Relaxed structures from a DFT study of interstitial H in amorphous In-Zn oxide (In:Zn = 1:3)

They can include metastable forms and reference structures, such as a clean host or a free molecule. Learned potentials proposed many of the starting structures, and made any amorphous part.

A periodic cell (HIn18O81Zn54, charge +1), relaxed in HSE06:
154
Lattice="12.3941 0 0 0 12.3941 0 0 0 12.3941" pbc="T T T"
O 7.853 11.778 0.251
Zn 9.262 0.695 0.444
Zn 10.48 7.437 0.407
O 10.002 9.31 0.403
Zn 1.328 8.303 0.461
O 8.79 2.76 0.67
Zn 8.874 4.777 0.703
O 0.686 4.723 0.863
Zn 1.548 11.942 0.944
O 0.63 1.398 1.154
O 6.925 5.007 1.152
O 4.737 11.422 1.225
O 5.674 1.75 1.336
O 12.215 11.063 1.303
O 7.135 8.968 1.392
Zn 6.452 12.283 1.428
In 6.506 7.044 1.506
O 12.122 7.719 1.526
O 3.252 4.523 1.639
O 10.073 5.888 1.642
Zn 3.016 6.643 1.909
Zn 3.945 0.894 2.015
In 1.453 3.123 2.04
Zn 7.059 3.122 1.962
O 2.488 8.753 1.982
O 10.078 0.827 2.259
In 11.279 9.535 2.266
Zn 10.256 2.745 2.356
In 12.173 5.759 2.448
Zn 3.628 10.274 2.383
Zn 11.93 0.285 2.476
O 2.557 11.931 2.626
O 4.849 6.709 2.717
Zn 4.675 4.659 2.94
O 11.954 3.508 2.979
Zn 8.039 9.151 3.04
O 7.095 0.093 3.246
O 2.828 2.082 3.165
O 8.817 3.597 3.334
O 7.834 7.137 3.345
O 1.622 6.286 3.369
O 9.661 10.226 3.396
Zn 9.001 12.162 3.432
O 5.984 3.385 3.643
In 9.166 5.614 3.627
Zn 1.635 8.298 3.684
O 4.65 9.835 3.992
O 12.26 9.015 4.119
Zn 6.056 11.099 4.215
Zn 6.317 1.616 4.306
O 11.113 5.759 4.325
Zn 4.789 7.848 4.313
O 12.347 0.145 4.361
Zn 2.06 0.345 4.4
Zn 3.343 3.037 4.744
O 7.408 9.797 4.815
Zn 11.947 3.916 4.913
O 4.164 4.774 4.932
O 2.951 7.993 5.146
Zn 0.2 10.666 5.091
Zn 8.826 3.136 5.237
Zn 11.435 7.518 5.216
Zn 7.697 7.298 5.331
O 1.468 3.876 5.39
In 2.302 5.873 5.375
O 9.211 12.355 5.404
O 5.783 0.156 5.523
Zn 6.104 4.338 5.483
O 7.992 5.23 5.638
Zn 3.512 9.844 5.649
In 9.363 10.124 5.615
O 2.038 11.063 5.62
O 9.58 7.941 5.747
O 3.152 1.455 5.887
O 10.626 2.804 5.874
O 7.239 2.41 5.957
O 5.904 7.622 5.971
In 11.098 0.65 6.136
O 0.516 6.877 6.293
Zn 7.602 0.386 6.381
O 11.174 10.768 6.49
Zn 6.43 9.485 6.568
In 4.518 0.278 7.139
O 0.602 0.818 7.067
In 1.699 2.551 7.052
O 4.825 10.438 7.074
H 6.073 2.346 7.152
O 3.076 6.195 7.353
Zn 4.98 6.658 7.431
O 8.194 9.576 7.404
Zn 1.788 7.838 7.502
Zn 1.717 11.426 7.5
O 5.942 4.898 7.579
In 8.045 5.079 7.781
Zn 11.836 6.239 7.809
Zn 9.286 7.992 7.761
Zn 10.545 3.255 7.854
O 5.596 2.028 7.964
O 0.245 3.857 7.996
O 10.201 5.269 8.171
O 2.361 9.483 8.238
O 7.371 12.215 8.191
O 10.576 1.24 8.304
Zn 11.248 10.085 8.366
O 11.034 8.146 8.52
O 2.985 3.19 8.599
O 3.113 12.371 8.617
O 8.54 3.256 8.688
Zn 4.274 9.557 8.705
Zn 7.427 1.642 8.786
Zn 12.312 0.563 8.903
In 2.117 5.149 8.922
O 8.116 6.913 8.936
O 0.947 6.849 9.036
O 5.163 7.835 9.024
Zn 8.212 10.628 9.002
O 0.39 11.109 8.989
In 4.926 3.801 9.075
Zn 0.106 3.201 9.781
O 10.023 10.705 9.765
Zn 9.867 0.238 9.851
Zn 9.64 6.096 9.944
Zn 6.881 8.056 10.004
O 3.89 5.357 10.241
Zn 12.12 7.812 10.159
In 1.815 10.24 10.211
O 0.826 1.492 10.293
In 2.899 1.12 10.355
O 8.232 1.122 10.53
O 7.227 9.911 10.568
O 6.177 3.431 10.698
O 1.167 4.553 10.674
O 3.788 9.53 10.72
In 8.909 3.054 10.84
O 5.099 0.343 10.896
In 4.158 7.405 10.893
Zn 6.894 12.037 10.913
O 11.024 3.198 11.125
O 8.543 5.064 11.188
O 11.032 6.539 11.19
O 0.392 9.214 11.35
Zn 6.555 5.124 11.53
O 10.741 0.169 11.649
O 2.359 11.778 11.58
O 3.382 2.601 11.699
Zn 11.931 4.905 11.731
O 6.083 7.017 11.689
Zn 11.119 10.603 11.72
Zn 4.289 11.137 11.786
Zn 12.051 1.549 11.906
Zn 5.282 2.119 11.878
In 2.744 4.629 12.003
O 2.711 6.875 12.307
Zn 8.119 9.83 12.366

A periodic cell (HIn18O81Zn54, charge +1), relaxed in r2SCAN:
154
Lattice="12.3941 0 0 0 12.3941 0 0 0 12.3941" pbc="T T T"
Zn 8.153 9.944 0.049
Zn 9.204 0.733 0.296
O 10.05 9.341 0.338
Zn 10.457 7.457 0.41
Zn 1.347 8.351 0.476
O 8.747 2.839 0.717
Zn 8.86 4.823 0.698
O 4.85 11.043 0.817
O 0.674 4.772 0.877
O 8.104 11.673 0.917
O 0.641 1.435 1.223
O 6.888 4.988 1.202
Zn 1.606 12.04 1.173
O 5.667 1.703 1.371
O 7.145 8.936 1.36
Zn 6.308 12.171 1.365
In 6.488 7.032 1.525
O 12.13 7.745 1.507
O 12.335 11.127 1.477
O 3.248 4.512 1.703
O 10.028 5.945 1.67
Zn 2.996 6.649 1.932
Zn 7.092 3.095 2.028
O 2.5 8.782 2.001
In 1.41 3.188 2.105
O 10.071 0.889 2.217
Zn 4.011 1.205 2.179
In 11.294 9.564 2.231
Zn 3.793 10.234 2.212
Zn 10.221 2.792 2.276
In 12.131 5.81 2.463
Zn 11.859 0.34 2.557
O 2.922 12.032 2.62
O 4.821 6.705 2.746
Zn 8.801 12.029 2.945
O 11.89 3.57 2.994
Zn 4.702 4.67 2.985
Zn 7.992 9.153 3.025
O 6.922 0.094 3.273
O 2.731 2.141 3.314
O 9.636 10.216 3.335
O 8.795 3.589 3.361
O 1.604 6.316 3.386
O 7.801 7.162 3.367
O 5.938 3.298 3.68
In 9.124 5.616 3.684
Zn 1.643 8.344 3.696
O 4.655 9.822 3.956
O 12.249 9.035 4.133
Zn 4.783 7.84 4.333
Zn 6.017 11.096 4.262
O 0.029 0.184 4.396
Zn 2.129 0.373 4.395
O 11.09 5.8 4.37
Zn 6.389 1.57 4.457
Zn 3.407 3.09 4.841
O 7.413 9.788 4.833
Zn 11.957 3.968 4.928
O 4.211 4.824 4.982
Zn 0.245 10.689 5.072
Zn 8.957 2.951 5.162
Zn 11.424 7.555 5.244
O 2.945 8.016 5.17
Zn 7.683 7.376 5.342
O 1.467 3.895 5.43
In 2.296 5.895 5.387
O 9.21 12.368 5.371
Zn 6.164 4.309 5.521
In 9.433 10.171 5.514
O 7.965 5.357 5.634
Zn 3.528 9.87 5.627
O 2.079 11.11 5.605
O 5.915 0.108 5.721
O 9.578 8.022 5.81
O 3.214 1.482 5.946
O 10.7 2.808 5.907
O 7.308 2.552 5.964
O 5.872 7.633 6.004
In 11.109 0.638 6.162
O 0.509 6.91 6.315
O 11.223 10.774 6.502
Zn 7.682 12.27 6.495
Zn 6.424 9.462 6.589
O 0.614 0.772 7.141
In 1.677 2.528 7.075
O 4.832 10.447 7.083
In 4.497 0.333 7.241
O 3.063 6.163 7.379
Zn 4.976 6.575 7.42
Zn 1.795 7.836 7.515
O 8.148 9.781 7.451
Zn 1.678 11.409 7.503
O 5.984 4.851 7.624
In 8.101 5.208 7.749
Zn 7.421 2.069 7.83
Zn 11.812 6.361 7.842
Zn 9.27 8.184 7.806
Zn 10.603 3.306 7.886
O 0.256 3.812 8.065
O 10.241 5.322 8.193
O 2.341 9.495 8.203
O 10.584 1.271 8.321
O 7.701 0.034 8.398
O 5.571 1.787 8.413
Zn 11.249 10.12 8.387
O 8.585 3.338 8.642
O 11.032 8.186 8.58
Zn 4.263 9.453 8.619
O 2.978 3.096 8.667
O 3.067 12.249 8.712
In 2.085 5.096 8.938
O 8.157 7.017 8.946
Zn 12.276 0.562 8.995
O 5.176 7.759 9.002
In 4.962 3.715 9.108
O 0.968 6.86 9.07
O 0.381 11.109 9.078
Zn 8.095 10.589 9.217
Zn 9.712 0.276 9.779
O 9.961 10.695 9.771
Zn 6.573 0.701 9.898
Zn 0.077 3.132 9.852
Zn 9.664 6.152 9.964
Zn 6.856 7.961 10.073
Zn 12.181 7.849 10.213
In 1.929 10.311 10.22
In 2.967 1.179 10.341
O 3.886 5.29 10.254
O 0.861 1.439 10.388
O 3.866 9.511 10.632
O 1.143 4.517 10.702
O 7.046 9.85 10.708
O 8.258 1.104 10.835
In 8.792 3.086 10.802
O 6.237 3.397 10.786
O 5.043 0.323 10.921
In 4.112 7.354 10.857
O 10.974 3.183 11.161
O 8.517 5.127 11.178
O 11.063 6.56 11.208
O 0.464 9.279 11.359
Zn 5.328 10.701 11.39
O 10.768 0.136 11.582
Zn 6.516 5.109 11.584
Zn 11.083 10.595 11.56
Zn 11.894 4.884 11.747
O 6.036 6.987 11.702
O 3.392 2.605 11.786
O 2.457 11.804 11.774
Zn 12.03 1.506 11.981
Zn 5.276 2.123 11.95
In 2.719 4.623 12.046
H 3.349 11.565 12.13
O 2.697 6.873 12.327

A periodic cell (HIn18O81Zn54, charge +1), relaxed in HSE06:
154
Lattice="12.3941 0 0 0 12.3941 0 0 0 12.3941" pbc="T T T"
Zn 8.141 9.935 0.063
Zn 9.2 0.738 0.291
O 10.054 9.345 0.342
Zn 10.474 7.46 0.41
Zn 1.352 8.339 0.482
O 8.767 2.853 0.719
Zn 8.855 4.83 0.69
O 4.848 11.03 0.815
O 0.67 4.779 0.883
O 8.087 11.679 0.902
O 0.641 1.44 1.22
O 6.893 4.995 1.192
Zn 1.607 12.046 1.188
O 5.656 1.712 1.37
O 7.164 8.901 1.369
Zn 6.29 12.181 1.361
In 6.48 7.02 1.522
O 12.128 7.749 1.52
O 12.348 11.131 1.526
O 3.25 4.5 1.677
O 10.034 5.942 1.664
Zn 3 6.642 1.928
Zn 7.089 3.108 2.03
O 2.505 8.779 2.001
In 1.397 3.193 2.086
O 10.063 0.887 2.22
Zn 4.002 1.238 2.199
In 11.298 9.571 2.227
Zn 3.793 10.24 2.226
Zn 10.211 2.79 2.281
In 12.133 5.811 2.461
Zn 11.851 0.35 2.569
O 2.931 12.05 2.629
O 4.826 6.701 2.739
Zn 8.786 12.006 2.9
O 11.894 3.574 2.987
Zn 4.686 4.665 2.99
Zn 8.003 9.12 3.039
O 6.917 0.09 3.271
O 2.707 2.168 3.307
O 9.637 10.207 3.327
O 8.797 3.605 3.367
O 1.603 6.304 3.386
O 7.802 7.135 3.371
O 5.933 3.291 3.682
In 9.138 5.617 3.668
Zn 1.637 8.334 3.688
O 4.661 9.827 3.964
O 12.249 9.044 4.122
Zn 4.776 7.842 4.331
Zn 6.027 11.099 4.283
O 0.021 0.195 4.41
Zn 2.12 0.374 4.406
O 11.088 5.808 4.351
Zn 6.42 1.563 4.47
O 7.421 9.788 4.833
Zn 3.366 3.101 4.85
Zn 11.96 3.959 4.918
O 4.199 4.823 4.976
Zn 0.239 10.696 5.072
Zn 8.957 2.994 5.178
Zn 11.423 7.564 5.227
O 2.942 8.014 5.162
Zn 7.691 7.353 5.341
In 2.292 5.901 5.388
O 9.216 12.349 5.42
O 1.463 3.907 5.458
Zn 6.164 4.301 5.519
In 9.435 10.174 5.503
O 7.984 5.343 5.646
Zn 3.526 9.875 5.623
O 2.071 11.104 5.613
O 5.932 0.106 5.746
O 9.575 8.035 5.807
O 3.207 1.484 5.947
O 10.703 2.802 5.904
O 7.312 2.559 5.968
O 5.881 7.622 5.997
In 11.106 0.635 6.175
O 0.501 6.913 6.303
O 11.221 10.766 6.496
Zn 7.688 12.226 6.539
Zn 6.418 9.447 6.58
O 0.614 0.777 7.14
In 1.67 2.528 7.085
O 4.831 10.444 7.082
In 4.502 0.355 7.233
O 3.059 6.178 7.369
Zn 4.978 6.573 7.422
O 8.137 9.797 7.447
Zn 1.792 7.832 7.509
Zn 1.692 11.415 7.514
O 5.989 4.851 7.633
Zn 7.419 2.083 7.831
In 8.101 5.201 7.753
Zn 11.805 6.372 7.833
Zn 9.263 8.192 7.799
Zn 10.622 3.308 7.882
O 0.252 3.793 8.081
O 10.233 5.33 8.182
O 2.331 9.49 8.218
O 10.602 1.268 8.328
O 7.707 0.052 8.432
O 5.568 1.795 8.41
Zn 11.252 10.129 8.382
O 2.981 3.158 8.614
O 8.593 3.345 8.646
O 11.023 8.196 8.58
Zn 4.25 9.453 8.617
O 3.086 12.278 8.697
In 2.091 5.112 8.929
O 8.152 7.013 8.933
Zn 12.291 0.555 8.995
O 5.167 7.762 9.005
In 4.949 3.719 9.098
O 0.958 6.85 9.055
O 0.392 11.102 9.091
Zn 8.086 10.589 9.221
Zn 9.691 0.287 9.766
O 9.955 10.706 9.759
Zn 6.571 0.747 9.914
Zn 0.142 3.125 9.874
Zn 9.663 6.151 9.95
Zn 6.847 7.953 10.068
O 3.88 5.303 10.247
Zn 12.172 7.835 10.203
In 1.914 10.273 10.227
In 2.981 1.118 10.377
O 0.888 1.42 10.39
O 3.852 9.497 10.632
O 1.162 4.543 10.703
O 7.043 9.841 10.709
O 8.265 1.145 10.84
In 8.851 3.094 10.797
O 6.195 3.404 10.773
O 5.045 0.32 10.928
In 4.119 7.351 10.859
O 11.002 3.187 11.152
O 8.522 5.112 11.165
O 11.052 6.559 11.204
O 0.466 9.254 11.356
Zn 5.317 10.69 11.388
Zn 11.042 10.592 11.532
O 10.761 0.136 11.578
Zn 6.526 5.1 11.575
Zn 11.909 4.893 11.739
O 6.031 6.978 11.7
O 3.376 2.605 11.751
O 2.458 11.765 11.783
Zn 12.039 1.487 11.97
Zn 5.255 2.141 11.955
In 2.733 4.627 12.032
H 3.34 11.52 12.151
O 2.712 6.871 12.323

A periodic cell (HIn18O81Zn54, charge +1), relaxed in r2SCAN:
154
Lattice="12.3941 0 0 0 12.3941 0 0 0 12.3941" pbc="T T T"
Zn 8.086 9.899 0.009
Zn 9.222 0.757 0.312
Zn 10.46 7.417 0.42
O 10.018 9.285 0.39
Zn 1.341 8.302 0.499
O 8.759 2.827 0.717
Zn 8.854 4.817 0.696
O 0.714 4.742 0.867
O 8.221 11.622 0.918
Zn 1.563 11.959 0.918
O 0.644 1.406 1.145
O 6.891 4.989 1.229
O 4.796 11.396 1.185
O 12.243 11.094 1.306
Zn 6.506 12.261 1.337
O 5.698 1.706 1.37
O 7.049 8.998 1.399
In 6.507 7.049 1.542
O 12.142 7.687 1.52
O 3.274 4.573 1.735
O 10.072 5.878 1.671
Zn 3.997 0.877 2.04
In 1.514 3.109 2.028
Zn 7.108 3.075 2.018
Zn 3.04 6.657 1.978
O 2.516 8.749 2.024
O 10.14 0.901 2.214
In 11.315 9.525 2.21
Zn 10.29 2.797 2.282
Zn 3.685 10.264 2.361
Zn 11.934 0.302 2.483
In 12.18 5.755 2.477
O 2.61 11.919 2.587
O 4.863 6.724 2.796
O 11.992 3.53 2.975
Zn 4.761 4.665 2.975
Zn 8.049 9.175 2.976
Zn 8.915 12.035 2.98
O 2.842 2.038 3.227
O 7.046 0.114 3.27
O 7.878 7.177 3.325
O 9.687 10.207 3.341
O 8.853 3.566 3.362
O 1.627 6.319 3.42
O 5.999 3.308 3.693
In 9.149 5.597 3.693
Zn 1.66 8.323 3.736
O 4.669 9.869 4.029
O 12.264 9.019 4.119
Zn 6.11 11.088 4.181
Zn 2.088 0.371 4.339
O 0.022 0.158 4.363
Zn 6.496 1.577 4.438
O 11.123 5.755 4.376
Zn 4.795 7.87 4.362
Zn 3.425 3.065 4.734
O 7.448 9.753 4.818
Zn 12.008 3.93 4.907
O 4.227 4.798 4.972
Zn 0.274 10.672 5.036
Zn 9.006 2.873 5.135
Zn 11.451 7.519 5.239
O 2.964 8.036 5.219
Zn 7.677 7.419 5.293
O 1.519 3.858 5.4
In 2.335 5.868 5.396
O 9.249 12.352 5.377
Zn 6.181 4.306 5.506
In 9.486 10.141 5.497
O 7.947 5.401 5.604
O 2.101 11.117 5.603
O 6.037 0.078 5.677
Zn 3.564 9.888 5.701
O 9.607 8 5.789
O 3.229 1.503 5.926
O 10.749 2.779 5.891
O 7.36 2.569 5.98
O 5.885 7.682 6.039
In 11.153 0.617 6.147
O 0.544 6.899 6.311
O 11.274 10.759 6.486
Zn 6.443 9.517 6.588
Zn 7.762 12.169 6.556
In 4.596 0.426 7.093
In 1.707 2.548 7.081
O 0.657 0.779 7.16
O 4.864 10.518 7.171
O 3.093 6.143 7.388
Zn 5.005 6.584 7.434
O 8.205 9.827 7.405
Zn 1.831 7.84 7.505
Zn 1.64 11.353 7.467
O 5.98 4.846 7.607
In 8.109 5.171 7.699
Zn 7.476 2.009 7.828
Zn 11.843 6.316 7.826
Zn 9.26 8.152 7.771
Zn 10.581 3.283 7.854
O 0.302 3.884 8.015
O 10.26 5.279 8.172
O 2.398 9.507 8.219
O 10.562 1.267 8.29
O 7.701 0.009 8.449
O 5.605 1.786 8.374
Zn 11.248 10.092 8.372
O 11.023 8.158 8.548
O 8.572 3.328 8.655
Zn 4.318 9.433 8.679
O 3.139 12.365 8.662
O 2.977 3.041 8.753
O 8.158 6.961 8.881
Zn 12.225 0.526 8.989
In 2.106 5.116 8.96
O 5.182 7.745 9.043
O 0.406 11.096 9.006
In 4.973 3.707 9.085
O 0.988 6.889 9.065
Zn 8.176 10.522 9.236
H 3.746 11.805 9.171
Zn 9.66 0.284 9.774
Zn 12.373 3.235 9.788
O 10.046 10.728 9.771
Zn 6.511 0.676 9.932
Zn 9.637 6.098 9.94
Zn 6.91 7.902 10.089
Zn 12.118 7.8 10.197
O 0.749 1.537 10.315
O 3.889 5.293 10.273
In 1.797 10.198 10.258
In 2.799 1.312 10.472
O 1.125 4.532 10.692
O 3.821 9.556 10.68
O 7.278 9.675 10.661
In 8.745 3.074 10.812
O 6.17 3.394 10.806
O 4.872 0.476 10.87
O 8.193 1.097 10.852
In 4.144 7.381 10.897
O 10.931 3.222 11.141
O 8.473 5.116 11.179
O 11.02 6.519 11.199
O 0.39 9.184 11.395
O 2.362 11.803 11.549
O 10.736 0.189 11.552
Zn 6.482 5.094 11.616
O 6.04 6.968 11.739
Zn 11.012 10.633 11.671
Zn 11.891 4.882 11.775
Zn 4.329 11.162 11.761
Zn 11.975 1.577 11.952
Zn 5.179 2.213 12.016
O 3.257 2.634 12.005
In 2.69 4.694 12.07
O 2.718 6.898 12.345

A periodic cell (HIn18O81Zn54, charge +1), relaxed in HSE06:
154
Lattice="12.3941 0 0 0 12.3941 0 0 0 12.3941" pbc="T T T"
Zn 8.078 9.889 0.019
Zn 9.212 0.765 0.301
Zn 10.479 7.426 0.417
O 10.036 9.297 0.387
Zn 1.35 8.299 0.502
O 8.766 2.839 0.721
Zn 8.849 4.822 0.692
O 0.712 4.75 0.871
O 8.201 11.631 0.901
Zn 1.577 11.963 0.937
O 0.651 1.413 1.147
O 6.893 4.993 1.218
O 4.816 11.334 1.161
O 5.678 1.704 1.368
O 7.089 8.95 1.404
O 12.277 11.1 1.362
Zn 6.479 12.252 1.35
In 6.496 7.034 1.539
O 12.144 7.694 1.529
O 3.27 4.563 1.719
O 10.075 5.881 1.662
In 1.499 3.12 2.02
Zn 7.101 3.085 2.017
Zn 3.041 6.65 1.976
O 2.52 8.75 2.027
Zn 3.996 0.921 2.067
O 10.133 0.899 2.21
In 11.323 9.535 2.202
Zn 10.277 2.793 2.288
Zn 3.703 10.262 2.364
Zn 11.928 0.315 2.492
In 12.181 5.761 2.471
O 2.661 11.948 2.59
O 4.865 6.72 2.789
Zn 8.901 12.002 2.913
O 11.992 3.539 2.967
Zn 4.743 4.659 2.984
Zn 8.062 9.13 2.996
O 2.809 2.069 3.236
O 7.044 0.107 3.273
O 7.869 7.143 3.337
O 9.69 10.194 3.332
O 8.857 3.584 3.369
O 1.624 6.307 3.421
O 5.996 3.298 3.692
In 9.163 5.599 3.68
Zn 1.657 8.312 3.729
O 4.675 9.867 4.039
O 12.266 9.027 4.106
Zn 6.12 11.086 4.208
Zn 2.078 0.372 4.341
O 0.017 0.169 4.373
O 11.122 5.767 4.355
Zn 4.791 7.868 4.363
Zn 6.521 1.567 4.453
Zn 3.388 3.072 4.757
O 7.456 9.748 4.817
Zn 12.011 3.926 4.896
O 4.217 4.795 4.969
Zn 0.265 10.68 5.032
Zn 9.006 2.918 5.152
Zn 11.451 7.531 5.22
O 2.962 8.027 5.216
Zn 7.687 7.391 5.302
O 1.513 3.868 5.434
In 2.329 5.872 5.398
O 9.256 12.332 5.427
Zn 6.186 4.297 5.502
In 9.486 10.148 5.485
O 7.969 5.38 5.62
O 2.094 11.114 5.602
O 6.047 0.074 5.703
Zn 3.558 9.889 5.695
O 9.606 8.016 5.788
O 3.227 1.506 5.945
O 10.752 2.775 5.884
O 7.363 2.57 5.982
O 5.893 7.664 6.034
In 11.148 0.616 6.154
O 0.535 6.9 6.301
O 11.272 10.752 6.477
Zn 6.435 9.496 6.581
Zn 7.764 12.129 6.594
In 4.6 0.437 7.094
In 1.7 2.545 7.095
O 0.655 0.782 7.154
O 4.861 10.512 7.171
O 3.084 6.139 7.382
Zn 5.001 6.575 7.439
O 8.193 9.844 7.399
Zn 1.825 7.83 7.502
Zn 1.648 11.357 7.469
O 5.982 4.84 7.62
In 8.106 5.166 7.708
Zn 7.471 2.025 7.831
Zn 10.606 3.294 7.843
Zn 11.833 6.332 7.82
Zn 9.257 8.161 7.766
O 0.292 3.857 8.033
O 10.253 5.287 8.163
O 2.383 9.501 8.221
O 10.579 1.275 8.295
O 5.598 1.794 8.369
Zn 11.254 10.101 8.362
O 7.704 0.029 8.477
O 11.016 8.17 8.553
O 2.971 3.066 8.737
O 8.579 3.337 8.658
Zn 4.298 9.426 8.674
O 3.156 12.374 8.663
O 8.154 6.96 8.867
Zn 12.236 0.524 8.983
In 2.104 5.119 8.957
O 0.977 6.873 9.05
O 5.17 7.742 9.045
O 0.414 11.095 9.01
In 4.956 3.71 9.079
Zn 8.17 10.525 9.237
H 3.762 11.823 9.175
O 10.042 10.749 9.749
Zn 9.641 0.303 9.756
Zn 0.026 3.223 9.817
Zn 6.508 0.72 9.944
Zn 9.637 6.103 9.929
Zn 6.898 7.895 10.084
Zn 12.124 7.793 10.191
O 0.768 1.517 10.318
O 3.872 5.304 10.266
In 1.797 10.198 10.256
In 2.803 1.287 10.493
O 1.135 4.554 10.696
O 3.804 9.538 10.673
O 7.297 9.658 10.659
In 8.797 3.087 10.806
O 6.125 3.402 10.795
O 4.863 0.474 10.865
O 8.197 1.141 10.853
In 4.145 7.376 10.897
O 10.951 3.224 11.146
O 8.478 5.106 11.169
O 11.014 6.524 11.194
O 0.413 9.17 11.383
O 10.727 0.187 11.549
Zn 6.49 5.087 11.607
Zn 10.966 10.631 11.624
O 2.363 11.79 11.552
O 6.027 6.959 11.737
Zn 4.33 11.147 11.75
Zn 11.897 4.893 11.772
Zn 11.985 1.55 11.948
Zn 5.158 2.223 12.016
O 3.242 2.642 11.984
In 2.692 4.7 12.064
O 2.731 6.894 12.345

A periodic cell (HIn18O81Zn54, charge -1), relaxed in r2SCAN:
154
Lattice="12.3941 0 0 0 12.3941 0 0 0 12.3941" pbc="T T T"
Zn 9.248 0.729 0.252
O 10.069 9.364 0.317
Zn 10.44 7.473 0.377
Zn 1.331 8.371 0.45
O 8.712 2.848 0.723
Zn 8.809 4.835 0.801
O 0.672 4.768 0.851
O 8.17 11.663 0.875
O 4.948 10.91 1.013
Zn 1.697 12.016 0.965
O 0.701 1.437 1.146
O 6.802 4.983 1.248
O 7.192 8.928 1.322
Zn 6.364 12.111 1.323
O 5.688 1.662 1.369
In 6.478 7.06 1.527
O 12.134 7.746 1.474
O 0.05 11.106 1.471
O 3.259 4.532 1.681
O 10.027 6.005 1.658
Zn 2.992 6.651 1.921
O 2.491 8.77 1.992
O 10.157 0.884 2.122
Zn 7.098 3.08 2.074
In 1.438 3.179 2.078
Zn 4.057 1.135 2.198
In 11.298 9.592 2.168
Zn 10.192 2.789 2.293
Zn 3.74 10.237 2.319
In 12.115 5.806 2.434
Zn 11.951 0.339 2.474
O 2.87 12.036 2.572
O 4.809 6.73 2.751
Zn 4.754 4.673 2.935
Zn 8.798 12.096 2.881
O 11.909 3.559 2.959
Zn 8.016 9.21 2.967
O 6.862 12.276 3.231
O 2.765 2.138 3.287
O 8.823 3.796 3.265
O 7.796 7.216 3.328
O 9.652 10.264 3.297
O 1.593 6.308 3.363
O 5.896 3.224 3.704
Zn 1.62 8.328 3.673
In 9.146 5.734 3.77
H 8.366 1.542 3.87
O 12.237 9.04 4.086
O 4.592 9.808 4.057
O 0.035 0.198 4.35
Zn 2.128 0.395 4.345
Zn 6.005 11.02 4.331
Zn 6.661 1.505 4.443
O 11.136 5.806 4.366
Zn 4.718 7.83 4.355
Zn 3.529 3.07 4.786
O 7.427 9.682 4.836
Zn 8.936 2.682 4.923
Zn 11.94 3.937 4.899
O 4.222 4.849 4.94
Zn 0.283 10.696 5
Zn 11.462 7.568 5.234
O 2.877 8.012 5.183
Zn 7.579 7.49 5.281
O 1.464 3.881 5.374
In 2.287 5.865 5.362
Zn 6.171 4.31 5.494
In 9.486 10.126 5.46
O 9.231 12.253 5.511
O 7.875 5.519 5.611
O 2.096 11.143 5.562
Zn 3.491 9.841 5.736
O 6.04 0.118 5.762
O 10.652 2.782 5.836
O 9.603 8.001 5.761
O 3.258 1.507 5.918
O 5.78 7.68 6.037
In 11.121 0.623 6.124
O 7.356 2.76 6.068
O 0.511 6.887 6.307
O 11.299 10.725 6.432
Zn 6.411 9.458 6.639
Zn 7.722 12.084 6.639
In 1.703 2.558 7.033
O 0.61 0.822 7.097
O 4.852 10.484 7.126
In 4.548 0.381 7.217
O 3.052 6.157 7.354
O 8.172 9.804 7.407
Zn 4.961 6.58 7.454
Zn 1.801 7.838 7.48
Zn 1.7 11.477 7.452
O 5.94 4.87 7.653
In 8.072 5.125 7.665
Zn 9.241 8.118 7.742
Zn 7.45 2.027 7.827
Zn 10.545 3.283 7.809
Zn 11.817 6.294 7.816
O 0.254 3.863 7.996
O 2.363 9.513 8.127
O 10.225 5.28 8.151
O 10.562 1.282 8.269
Zn 11.27 10.081 8.295
O 5.607 1.777 8.447
O 7.723 0.009 8.508
O 11.004 8.159 8.522
O 2.982 3.128 8.632
O 3.073 12.33 8.634
O 8.562 3.332 8.703
Zn 4.269 9.507 8.677
In 2.087 5.111 8.923
O 8.133 6.941 8.862
Zn 12.244 0.569 8.953
O 0.963 6.879 9.041
O 5.158 7.785 9.02
O 0.373 11.127 8.954
In 4.964 3.704 9.118
Zn 8.179 10.501 9.231
Zn 9.669 0.3 9.733
O 10.052 10.735 9.687
Zn 12.376 3.212 9.779
Zn 9.602 6.093 9.932
Zn 6.548 0.658 9.971
Zn 6.878 7.888 10.065
O 3.864 5.311 10.248
Zn 12.124 7.821 10.167
In 1.823 10.303 10.165
In 2.881 1.182 10.339
O 0.798 1.533 10.293
O 3.751 9.503 10.632
O 7.288 9.652 10.642
O 1.093 4.553 10.665
In 8.74 3.111 10.85
O 6.203 3.406 10.822
O 4.957 0.447 10.947
O 8.253 1.113 10.859
In 4.106 7.38 10.868
O 10.94 3.205 11.149
O 8.483 5.157 11.25
O 11.01 6.549 11.165
O 0.399 9.249 11.315
O 10.798 0.143 11.52
Zn 11.048 10.588 11.483
Zn 6.478 5.104 11.629
O 2.391 11.8 11.566
Zn 11.858 4.892 11.744
O 6 6.969 11.722
Zn 4.351 11.104 11.666
O 3.316 2.65 11.771
Zn 12.045 1.526 11.932
Zn 5.191 2.189 12.003
In 2.67 4.658 12.024
O 2.672 6.891 12.318
Zn 8.109 9.943 12.362
